Relaxed point defects in MoSe2 (R3m)

Each is one defect in a periodic cell, named by the atoms that it adds and removes. Nearby atoms may have rearranged, and its site needn't be the most stable one. Unless it was free, the lattice is the bulk crystal's, which may come from another functional.

One interstitial C atom (CMo32Se64), loosely relaxed in r2SCAN+rVV10:
97
Lattice="-13.2329 0 0 -6.6165 -11.46 0 -6.6165 -3.82 13.0658" pbc="T T T"
Mo -19.821 -11.445 0.002
Mo -13.262 -11.446 0
Mo -9.927 -11.304 0.002
Mo -14.882 -8.593 -0.001
Mo -4.973 -8.593 0
Mo -16.542 -5.765 0
Mo -13.217 -5.714 -0.001
Mo -9.924 -5.731 -0.001
Mo -6.633 -5.714 -0.001
Mo -14.751 -2.948 0.003
Mo -11.585 -2.888 0
Mo -8.264 -2.889 -0.001
Mo -5.104 -2.948 0.003
C -3.312 -1.911 -0.001
Mo -9.927 -0.012 0
Se -16.543 -9.553 1.65
Se -13.231 -9.543 1.657
Se -9.924 -9.493 1.724
Se -6.621 -9.544 1.659
Se -14.877 -6.69 1.657
Se -11.577 -6.687 1.654
Se -8.271 -6.687 1.658
Se -4.972 -6.69 1.657
Se -13.181 -3.851 1.726
Se -6.67 -3.852 1.728
Se -3.31 -3.866 1.659
Se -9.924 -3.823 1.658
Se -11.574 -0.964 1.66
Se -8.277 -0.963 1.657
Se -4.999 -0.937 1.657
Se -1.619 -0.936 1.659
Se -19.852 -11.462 4.871
Se -16.541 -11.462 4.872
Se -13.23 -11.462 4.871
Se -9.925 -11.462 4.875
Se -18.196 -8.595 4.873
Se -14.884 -8.594 4.872
Se -11.58 -8.595 4.878
Se -8.269 -8.594 4.876
Se -16.541 -5.727 4.871
Se -13.233 -5.732 4.878
Se -9.925 -5.73 4.876
Se -6.617 -5.731 4.877
Se -14.888 -2.865 4.875
Se -11.577 -2.864 4.877
Se -8.271 -2.865 4.877
Se -4.96 -2.864 4.874
Mo -18.197 -10.506 6.527
Mo -14.887 -10.505 6.527
Mo -11.579 -10.505 6.531
Mo -8.271 -10.504 6.531
Mo -16.541 -7.639 6.527
Mo -13.233 -7.64 6.534
Mo -9.925 -7.639 6.533
Mo -6.616 -7.64 6.534
Mo -14.888 -4.775 6.531
Mo -11.579 -4.774 6.533
Mo -8.271 -4.775 6.533
Mo -4.963 -4.774 6.531
Mo -13.233 -1.91 6.531
Mo -9.924 -1.909 6.534
Mo -6.617 -1.91 6.531
Mo -3.308 -1.909 6.534
Se -19.849 -11.46 8.189
Se -16.541 -11.456 8.186
Se -13.234 -11.46 8.189
Se -9.924 -11.459 8.192
Se -18.192 -8.597 8.186
Se -14.889 -8.596 8.186
Se -11.577 -8.596 8.192
Se -8.27 -8.595 8.191
Se -16.542 -5.731 8.189
Se -13.233 -5.728 8.192
Se -9.925 -5.73 8.195
Se -6.616 -5.728 8.191
Se -14.886 -2.866 8.192
Se -11.578 -2.865 8.191
Se -8.269 -2.866 8.192
Se -4.962 -2.865 8.191
Se -16.54 -13.314 11.343
Se -19.799 -7.67 11.344
Se -13.284 -7.671 11.341
Se -23.16 -13.373 11.417
Se -19.848 -13.363 11.411
Se -13.236 -13.366 11.409
Se -21.495 -10.51 11.411
Se -18.194 -10.506 11.41
Se -14.887 -10.506 11.407
Se -11.586 -10.51 11.41
Se -9.925 -7.683 11.417
Se -16.541 -7.642 11.408
Se -18.191 -4.784 11.41
Se -14.894 -4.782 11.411
Se -11.617 -4.757 11.414
Se -8.233 -4.756 11.415
Mo -18.172 -12.412 13.064
Mo -14.909 -12.41 13.064

One interstitial C atom (CMo32Se64, charge +1, atomic moments summing to 0.9 μB), relaxed in r2SCAN+rVV10:
97
Lattice="-13.2329 0 0 -6.6165 -11.46 0 -6.6165 -3.82 13.0658" pbc="T T T"
Mo -14.887 -8.597 0.002
Mo -11.579 -8.593 -0.001
Mo -8.271 -8.595 0
Mo -13.233 -5.73 0
Mo -9.925 -5.73 0
Mo -6.616 -5.73 -0.001
Mo -3.308 -5.73 0
Mo -11.578 -2.865 0.002
Mo -8.27 -2.864 0.001
Mo -4.962 -2.865 0.003
Mo -1.654 -2.864 0
Mo -6.615 0 0.001
Mo -3.309 0 -0.001
Se -6.611 -9.552 1.649
Se -16.544 -9.551 1.654
Se -9.926 -9.55 1.657
Se -13.23 -9.549 1.659
Se -14.887 -6.685 1.657
Se -11.579 -6.684 1.659
Se -8.27 -6.685 1.657
Se -4.962 -6.686 1.656
Se -13.234 -3.82 1.657
Se -9.923 -3.821 1.659
Se -6.616 -3.821 1.66
Se -3.307 -3.82 1.66
Se -11.578 -0.953 1.655
Se -8.269 -0.954 1.658
Se -4.96 -0.955 1.66
Se -1.652 -0.953 1.656
Se -8.155 -8.661 4.792
Se -14.903 -8.598 4.835
Se -13.324 -5.675 4.847
Se -11.582 -2.837 4.834
Se -19.824 -11.476 4.872
Se -16.524 -11.466 4.878
Se -13.226 -11.451 4.874
Se -9.91 -11.453 4.877
Se -18.165 -8.605 4.874
Se -11.549 -8.599 4.884
Se -16.567 -5.726 4.871
Se -9.914 -5.75 4.882
Se -6.617 -5.745 4.878
Se -8.275 -2.875 4.874
Se -4.972 -2.859 4.878
Se -14.903 -2.84 4.87
Mo -13.243 -13.363 6.532
Mo -9.928 -13.355 6.532
Mo -21.46 -10.506 6.533
Mo -18.177 -10.513 6.533
Mo -14.877 -10.485 6.532
Mo -11.565 -10.505 6.532
Mo -9.677 -7.781 6.535
Mo -19.827 -7.674 6.533
Mo -16.527 -7.644 6.532
Mo -13.327 -7.636 6.532
C -11.388 -6.778 6.527
Mo -8.27 -4.787 6.533
Mo -4.978 -4.777 6.532
Mo -14.94 -4.74 6.532
Mo -11.631 -4.682 6.531
Mo -13.222 -1.913 6.532
Mo -9.933 -1.924 6.532
Se -19.824 -11.477 8.195
Se -16.524 -11.468 8.189
Se -13.227 -11.451 8.193
Se -9.909 -11.453 8.191
Se -18.164 -8.604 8.193
Se -14.903 -8.598 8.232
Se -11.552 -8.6 8.189
Se -16.566 -5.725 8.196
Se -13.321 -5.676 8.219
Se -9.916 -5.749 8.189
Se -6.617 -5.746 8.19
Se -8.276 -2.875 8.193
Se -4.972 -2.859 8.188
Se -14.902 -2.84 8.197
Se -11.583 -2.839 8.231
Se -8.153 -8.663 8.278
Se -23.156 -13.37 11.406
Se -19.85 -13.371 11.412
Se -16.541 -13.37 11.409
Se -13.234 -13.369 11.406
Se -21.503 -10.509 11.413
Se -18.194 -10.504 11.409
Se -14.887 -10.505 11.41
Se -11.577 -10.5 11.405
Se -19.846 -7.639 11.412
Se -16.54 -7.639 11.412
Se -13.231 -7.639 11.41
Se -9.924 -7.64 11.412
Se -18.194 -4.777 11.407
Se -14.885 -4.775 11.409
Se -11.579 -4.777 11.411
Se -8.273 -4.777 11.405
Mo -11.578 -12.413 13.059
Mo -16.541 -3.82 13.063
Mo -6.617 -3.821 13.059

One interstitial S atom (Mo16SSe32), loosely relaxed in r2SCAN+rVV10:
49
Lattice="6.6165 -3.82 -6.5329 0 7.64 -6.5329 6.6165 3.82 6.5329" pbc="T T T"
Se 6.603 4.156 -9.552
Se 8.222 1.046 -8.15
Se 5.011 1.046 -8.15
Se 3.415 3.829 -8.112
Se 9.819 3.828 -8.116
Se 5.006 6.585 -8.095
Se 8.226 6.587 -8.099
S 6.615 3.827 -7.504
Mo 3.324 1.913 -6.48
Mo 9.912 1.914 -6.482
Mo 6.617 7.617 -6.456
Mo 6.618 1.826 -6.331
Mo 4.896 4.804 -6.284
Mo 8.337 4.803 -6.288
Se 6.619 -1.845 -5.086
Se 1.667 6.655 -4.997
Se 11.567 6.653 -5.001
Se 4.9 0.863 -4.801
Se 8.337 0.865 -4.801
Se 3.2 3.788 -4.766
Se 10.034 3.79 -4.771
Se 4.922 6.777 -4.758
Se 8.314 6.776 -4.762
Se 6.618 3.793 -4.629
Se 3.339 1.893 -1.715
Se 9.895 1.894 -1.718
Se 6.619 7.614 -1.707
Se 6.617 1.846 -1.648
Se 4.928 4.786 -1.648
Se 8.307 4.787 -1.648
Mo 1.697 2.891 -0.086
Mo 11.541 2.89 -0.087
Mo 3.332 -0.004 -0.032
Mo 9.903 -0.005 -0.036
Mo 4.967 2.848 -0.026
Mo 8.271 2.848 -0.027
Mo 6.618 5.726 -0.025
Mo 4.957 8.551 -0.046
Mo 8.278 8.552 -0.042
Se 3.297 1.909 1.614
Se 9.94 1.907 1.612
Se 4.989 4.75 1.647
Se 8.246 4.749 1.648
Se 6.616 7.631 1.626
Se 6.618 1.939 1.661
Se 4.924 2.828 4.807
Se 8.312 2.827 4.809
Se 6.618 5.759 4.782
Mo 6.619 3.8 6.416

One interstitial S atom (Mo16SSe32, charge -1, atomic moments summing to 0.8 μB), loosely relaxed in r2SCAN+rVV10:
49
Lattice="6.6165 -3.82 -6.5329 0 7.64 -6.5329 6.6165 3.82 6.5329" pbc="T T T"
S 8.271 4.701 -9.894
Se 4.975 1.019 -8.219
Se 8.272 1.036 -8.176
Se 3.338 3.829 -8.191
Se 4.999 6.636 -8.195
Se 8.272 6.609 -8.09
Se 6.596 3.801 -8.003
Se 9.95 3.801 -8.002
Mo 3.314 1.92 -6.543
Mo 6.608 7.632 -6.511
Mo 9.938 7.632 -6.511
Mo 6.599 1.876 -6.446
Mo 9.947 1.876 -6.445
Mo 8.273 4.747 -6.36
Mo 4.926 4.78 -6.44
Mo 11.62 4.78 -6.438
Se 6.569 -1.859 -5.018
Se 1.656 6.748 -4.969
Se 4.917 0.898 -4.876
Se 4.919 6.739 -4.861
Se 11.626 6.74 -4.86
Se 8.272 0.879 -4.839
Se 3.259 3.811 -4.85
Se 6.568 3.786 -4.755
Se 9.978 3.786 -4.753
Se 8.273 6.733 -4.806
Se 3.327 1.936 -1.755
Se 6.645 1.856 -1.719
Se 9.897 1.856 -1.719
Se 4.952 4.838 -1.685
Se 8.271 4.794 -1.672
Se 6.589 7.649 -1.657
Se 4.929 10.456 -1.66
Mo 3.331 0.026 -0.087
Mo 8.273 2.846 -0.061
Mo 1.656 2.885 -0.094
Mo 5.018 2.89 -0.119
Mo 11.526 2.891 -0.121
Mo 6.615 5.74 -0.009
Mo 8.273 8.569 -0.047
Se 3.357 1.959 1.517
Se 6.617 1.934 1.613
Se 9.928 1.935 1.613
Se 8.273 4.748 1.617
Se 5.012 4.718 1.658
Se 6.671 7.631 1.685
Se 8.272 2.854 4.821
Se 6.6 5.755 4.778
Mo 6.599 3.845 6.447

One interstitial S atom (Mo32SSe64, charge +1, atomic moments summing to 0.8 μB), relaxed in r2SCAN+rVV10:
97
Lattice="-13.2329 0 0 -6.6165 -11.46 0 -6.6165 -3.82 13.0658" pbc="T T T"
Se -6.613 -9.481 1.339
Se -11.579 -0.979 1.53
Se -1.648 -0.979 1.53
Se -16.558 -9.543 1.588
Se -13.232 -9.537 1.634
Se -9.904 -9.543 1.59
Se -14.887 -6.684 1.619
Se -11.575 -6.685 1.619
Se -8.276 -6.694 1.595
Se -4.954 -6.694 1.596
Se -13.232 -3.814 1.592
Se -9.943 -3.815 1.623
Se -6.615 -3.828 1.638
Se -3.288 -3.816 1.626
Se -8.29 -0.939 1.632
Se -4.94 -0.939 1.632
Se -19.854 -10.759 3.427
Se -13.236 -11.435 4.936
Se -14.907 -8.589 4.94
Se -11.566 -8.589 4.941
Se -16.548 -5.728 4.931
Se -13.236 -5.706 4.921
Se -9.926 -5.727 4.934
Se -8.294 -2.835 4.939
Se -4.945 -2.835 4.939
Se -16.609 -11.421 5.005
Se -9.863 -11.42 5.007
Se -18.222 -8.636 5.032
Se -8.258 -8.634 5.036
Se -6.621 -5.748 4.95
Se -14.865 -2.812 4.978
Se -11.609 -2.812 4.978
S -19.854 -11.422 5.511
Mo -23.155 -13.348 6.633
Mo -16.551 -13.349 6.632
Mo -13.237 -13.35 6.584
Mo -14.893 -10.494 6.61
Mo -11.581 -10.495 6.612
Mo -16.54 -7.62 6.619
Mo -13.237 -7.624 6.576
Mo -9.935 -7.619 6.623
Mo -18.197 -4.762 6.585
Mo -14.897 -4.759 6.588
Mo -11.579 -4.757 6.589
Mo -8.276 -4.76 6.586
Mo -19.853 -13.408 6.726
Mo -19.854 -7.632 6.662
Mo -21.551 -10.468 6.793
Mo -18.156 -10.469 6.792
Se -13.237 -5.722 8.235
Se -8.258 -2.859 8.248
Se -4.983 -2.86 8.248
Se -16.473 -11.47 8.34
Se -13.238 -11.451 8.254
Se -10 -11.47 8.342
Se -14.871 -8.571 8.253
Se -11.605 -8.572 8.254
Se -16.542 -5.704 8.251
Se -9.932 -5.701 8.252
Se -6.62 -5.681 8.26
Se -14.926 -2.901 8.309
Se -11.547 -2.899 8.31
Se -19.853 -11.47 8.446
Se -18.175 -8.514 8.352
Se -8.3 -8.513 8.354
Se -23.111 -13.374 11.32
Se -16.584 -13.375 11.321
Se -13.231 -13.341 11.279
Se -14.892 -10.446 11.33
Se -11.569 -10.446 11.329
Se -19.849 -7.663 11.343
Se -18.16 -4.797 11.302
Se -8.301 -4.797 11.305
Se -19.848 -13.382 11.382
Se -21.503 -10.502 11.376
Se -18.192 -10.503 11.376
Se -16.511 -7.638 11.362
Se -13.231 -7.618 11.393
Se -9.953 -7.639 11.362
Se -14.863 -4.784 11.381
Se -11.6 -4.784 11.382
Mo -14.942 -12.375 12.926
Mo -11.52 -12.373 12.925
Mo -6.613 -3.848 12.906
Mo -21.499 -12.418 13.023
Mo -18.197 -12.419 13.023
Mo -19.847 -9.553 13.024
Mo -16.536 -9.537 13.023
Mo -13.231 -9.546 13.023
Mo -9.927 -9.536 13.023
Mo -18.185 -6.701 12.979
Mo -14.888 -6.68 13.049
Mo -11.575 -6.681 13.05
Mo -8.28 -6.702 12.98
Mo -16.537 -3.814 12.993
Mo -9.925 -3.813 12.994
Mo -13.232 -3.816 13.051

One interstitial Ni atom (Mo16NiSe32, charge +2, atomic moments summing to 1.9 μB), loosely relaxed in r2SCAN+rVV10:
49
Lattice="6.6165 -3.82 -6.5329 0 7.64 -6.5329 6.6165 3.82 6.5329" pbc="T T T"
Ni 8.27 4.77 -9.628
Se 6.558 3.785 -8.23
Mo 6.635 1.888 -6.55
Mo 4.956 4.797 -6.553
Mo 8.273 4.775 -6.583
Mo 4.96 -0.954 -6.514
Mo 3.313 1.91 -6.518
Mo 1.656 4.765 -6.515
Se 6.656 -1.934 -4.868
Se 4.976 0.964 -4.869
Se 8.273 0.958 -4.878
Se 3.327 3.824 -4.871
Se 6.633 3.83 -4.919
Se 9.912 3.83 -4.919
Se 1.657 6.719 -4.876
Se 4.969 6.682 -4.881
Se 8.272 6.67 -4.921
Se 11.577 6.681 -4.881
Se 4.947 -0.945 -1.69
Se 8.271 -0.884 -1.695
Se 3.319 1.916 -1.655
Se 6.609 1.934 -1.652
Se 9.935 1.933 -1.651
Se 1.656 4.752 -1.684
Se 4.978 4.758 -1.65
Se 3.369 7.605 -1.698
Se 6.641 7.634 -1.653
Se 9.903 7.634 -1.653
Se 8.272 10.49 -1.655
Se 8.272 4.777 -1.644
Se 11.566 4.757 -1.65
Mo 3.315 -0.004 -0.018
Mo 6.593 -0.002 -0.022
Mo 9.953 -0.002 -0.022
Mo 1.657 2.867 -0.014
Mo 4.97 2.867 0.018
Mo 8.273 2.863 0.013
Mo 3.295 5.709 -0.018
Mo 6.616 5.73 0.015
Mo 4.973 8.617 -0.02
Se 3.274 1.886 1.664
Se 6.621 1.894 1.661
Se 9.924 1.894 1.662
Se 4.953 4.784 1.663
Se 8.272 4.773 1.676
Se 6.601 7.644 1.662
Se 4.981 2.875 4.843
Se 6.608 5.736 4.878
Mo 6.614 3.816 6.515

One interstitial Ni atom (Mo16NiSe32, charge +4), loosely relaxed in r2SCAN+rVV10:
49
Lattice="6.6165 -3.82 -6.5329 0 7.64 -6.5329 6.6165 3.82 6.5329" pbc="T T T"
Se 6.492 3.748 -8.269
Se 6.631 -1.876 -8.162
Se 1.693 6.676 -8.174
Se 4.929 6.677 -8.17
Se 8.258 0.931 -8.139
Se 4.966 0.981 -8.144
Se 3.309 3.823 -8.148
Ni 9.935 5.712 -7.537
Mo 8.045 4.629 -6.598
Mo 8.246 -0.965 -6.477
Mo 4.956 -0.945 -6.511
Mo 3.306 1.904 -6.481
Mo 6.621 1.929 -6.491
Mo 9.925 1.854 -6.476
Mo 1.645 4.775 -6.513
Mo 4.971 4.775 -6.512
Mo 3.308 7.619 -6.494
Se 9.926 3.869 -5.012
Se 8.317 6.667 -5.015
Se 11.534 6.667 -5.023
Se 6.598 -1.941 -4.854
Se 8.265 0.949 -4.83
Se 4.964 0.959 -4.842
Se 3.307 3.827 -4.849
Se 6.578 3.813 -4.783
Se 1.639 6.68 -4.847
Se 4.977 6.682 -4.846
Se 8.127 -0.864 -1.779
Se 9.925 2.078 -1.732
Se 3.301 7.428 -1.748
Se 6.74 7.567 -1.741
Se 3.31 1.912 -1.585
Se 6.605 1.941 -1.628
Se 4.976 4.752 -1.607
Se 8.266 4.798 -1.612
Mo 9.922 0.243 -0.108
Mo 5.192 8.445 -0.065
Mo 0.033 0.004 -0.01
Mo 6.592 0.002 -0.002
Mo 8.28 2.873 0.023
Mo 6.615 5.751 0.041
Mo 4.991 2.856 0.054
Se 3.31 1.899 1.693
Se 6.636 1.88 1.681
Se 9.926 1.957 1.705
Se 4.97 4.769 1.702
Se 8.269 4.778 1.692
Se 6.655 7.634 1.752
Se 5.108 2.972 4.751

One interstitial Ni atom (Mo32NiSe64), relaxed in r2SCAN+rVV10:
97
Lattice="-13.2329 0 0 -6.6165 -11.46 0 -6.6165 -3.82 13.0658" pbc="T T T"
Mo -19.83 -11.451 0.022
Mo -13.235 -11.461 0.009
Mo -9.944 -11.45 0.022
Mo -18.195 -8.595 0.008
Mo -14.887 -8.596 0.007
Mo -11.58 -8.594 0.008
Mo -8.271 -8.596 0.009
Mo -16.543 -5.733 0.009
Mo -13.232 -5.733 0.009
Mo -9.925 -5.732 0.003
Mo -6.616 -5.732 0.003
Mo -14.887 -2.888 0.022
Mo -11.578 -2.867 0.009
Mo -8.271 -2.866 0.003
Mo -4.963 -2.867 0.009
Mo -9.923 -0.002 0.009
Se -16.54 -9.551 1.667
Se -13.233 -9.552 1.667
Se -9.926 -9.542 1.675
Se -6.615 -9.542 1.675
Se -14.887 -6.688 1.667
Se -11.576 -6.685 1.667
Se -8.271 -6.684 1.664
Se -4.965 -6.685 1.667
Se -13.225 -3.828 1.675
Se -9.922 -3.823 1.664
Se -6.619 -3.823 1.664
Se -3.315 -3.827 1.675
Se -11.57 -0.96 1.675
Se -8.27 -0.96 1.667
Se -4.971 -0.96 1.675
Se -1.654 -0.956 1.663
Se -19.85 -11.461 4.875
Se -16.539 -11.461 4.873
Se -13.234 -11.461 4.873
Se -9.924 -11.46 4.875
Se -18.194 -8.594 4.873
Se -14.887 -8.596 4.879
Se -11.579 -8.594 4.873
Se -8.271 -8.597 4.875
Se -16.542 -5.731 4.872
Se -13.231 -5.732 4.873
Se -9.905 -5.719 4.916
Se -6.635 -5.718 4.916
Se -14.886 -2.865 4.875
Se -11.58 -2.864 4.874
Se -8.27 -2.888 4.916
Se -4.959 -2.863 4.874
Mo -23.154 -13.368 6.535
Mo -19.852 -13.369 6.535
Mo -16.561 -13.363 6.534
Mo -13.213 -13.363 6.534
Mo -21.504 -10.508 6.535
Mo -18.194 -10.504 6.529
Mo -14.887 -10.506 6.535
Mo -11.581 -10.504 6.529
Mo -19.853 -7.659 6.533
Mo -9.923 -7.66 6.534
Mo -16.542 -7.639 6.534
Mo -13.233 -7.64 6.535
Mo -18.179 -4.761 6.534
Mo -14.887 -4.777 6.529
Mo -11.596 -4.762 6.534
Mo -8.271 -4.775 6.6
Se -19.85 -11.461 8.192
Se -9.924 -11.461 8.193
Se -16.548 -11.45 8.193
Se -13.225 -11.449 8.194
Se -18.19 -8.607 8.192
Se -14.887 -8.596 8.192
Se -11.586 -8.608 8.194
Se -8.271 -8.605 8.202
Se -10.023 -5.786 8.247
Se -6.518 -5.785 8.246
Se -16.527 -5.729 8.194
Se -13.248 -5.73 8.194
Se -14.887 -2.865 8.193
Se -11.588 -2.86 8.202
Se -4.952 -2.859 8.202
Se -8.269 -2.755 8.246
Ni -8.268 -4.781 9.239
Se -23.156 -13.371 11.416
Se -19.85 -13.371 11.416
Se -16.545 -13.372 11.421
Se -13.229 -13.372 11.421
Se -21.503 -10.508 11.416
Se -18.197 -10.508 11.414
Se -14.887 -10.509 11.412
Se -11.576 -10.508 11.414
Se -19.851 -7.646 11.423
Se -16.542 -7.641 11.413
Se -13.231 -7.641 11.413
Se -9.922 -7.645 11.422
Se -18.193 -4.773 11.422
Se -14.886 -4.775 11.414
Se -11.58 -4.773 11.422
Se -8.27 -4.777 11.465

One interstitial Ni atom (Mo32NiSe64, charge +1, atomic moments summing to 0.9 μB), relaxed in r2SCAN+rVV10:
97
Lattice="-13.2329 0 0 -6.6165 -11.46 0 -6.6165 -3.82 13.0658" pbc="T T T"
Mo -19.825 -11.448 0.012
Mo -9.949 -11.448 0.012
Mo -14.887 -8.596 0
Mo -11.58 -8.593 0.002
Mo -8.271 -8.594 0.004
Mo -4.963 -8.593 0
Mo -13.232 -5.733 0.002
Mo -9.925 -5.731 -0.001
Mo -3.31 -5.733 0.001
Mo -14.887 -2.894 0.013
Mo -11.577 -2.867 0.004
Mo -4.964 -2.867 0.004
Mo -9.922 -0.002 0
Mo -6.62 -0.001 0
Se -16.54 -9.552 1.659
Se -13.234 -9.552 1.66
Se -9.928 -9.542 1.669
Se -6.614 -9.542 1.669
Se -14.887 -6.688 1.66
Se -11.577 -6.686 1.662
Se -8.27 -6.684 1.66
Se -4.964 -6.686 1.661
Se -13.225 -3.829 1.669
Se -9.922 -3.823 1.66
Se -6.619 -3.823 1.659
Se -3.315 -3.829 1.669
Se -11.568 -0.959 1.668
Se -8.27 -0.958 1.66
Se -4.972 -0.959 1.668
Se -1.654 -0.956 1.653
Se -19.851 -11.463 4.869
Se -16.54 -11.459 4.867
Se -13.233 -11.459 4.868
Se -9.923 -11.463 4.87
Se -18.192 -8.597 4.867
Se -14.886 -8.596 4.87
Se -11.581 -8.597 4.868
Se -8.27 -8.6 4.868
Se -16.539 -5.732 4.868
Se -13.234 -5.732 4.868
Se -9.917 -5.726 4.901
Se -6.624 -5.726 4.901
Se -14.887 -2.864 4.871
Se -11.582 -2.864 4.869
Se -8.27 -2.875 4.903
Se -4.959 -2.864 4.87
Mo -16.559 -13.361 6.532
Mo -13.216 -13.36 6.532
Mo -18.196 -10.506 6.524
Mo -14.887 -10.505 6.529
Mo -11.579 -10.506 6.525
Mo -8.271 -10.507 6.531
Mo -19.849 -7.661 6.53
Mo -9.925 -7.661 6.531
Mo -16.541 -7.641 6.528
Mo -13.234 -7.641 6.529
Mo -18.178 -4.766 6.532
Mo -14.887 -4.776 6.525
Mo -11.597 -4.766 6.532
Mo -13.235 -1.91 6.532
Mo -3.308 -1.91 6.532
Mo -8.272 -4.776 6.574
Se -19.85 -11.461 8.186
Se -9.923 -11.461 8.187
Se -16.549 -11.445 8.186
Se -13.225 -11.446 8.187
Se -18.186 -8.61 8.186
Se -14.887 -8.596 8.189
Se -11.587 -8.611 8.187
Se -8.27 -8.607 8.191
Se -10.007 -5.779 8.21
Se -6.534 -5.779 8.209
Se -16.524 -5.732 8.187
Se -13.25 -5.732 8.187
Se -14.887 -2.865 8.187
Se -11.588 -2.86 8.192
Se -4.954 -2.861 8.192
Se -8.271 -2.771 8.211
Ni -8.269 -4.778 9.254
Se -23.156 -13.37 11.41
Se -19.85 -13.37 11.411
Se -16.545 -13.366 11.417
Se -13.23 -13.366 11.416
Se -21.503 -10.507 11.411
Se -18.196 -10.506 11.41
Se -14.887 -10.507 11.409
Se -11.578 -10.506 11.41
Se -19.847 -7.647 11.418
Se -16.541 -7.642 11.409
Se -13.232 -7.641 11.409
Se -9.926 -7.646 11.417
Se -18.19 -4.776 11.416
Se -14.887 -4.776 11.409
Se -11.583 -4.775 11.416
Se -8.271 -4.776 11.484
Mo -13.233 -9.551 13.064
Mo -14.887 -6.686 13.064
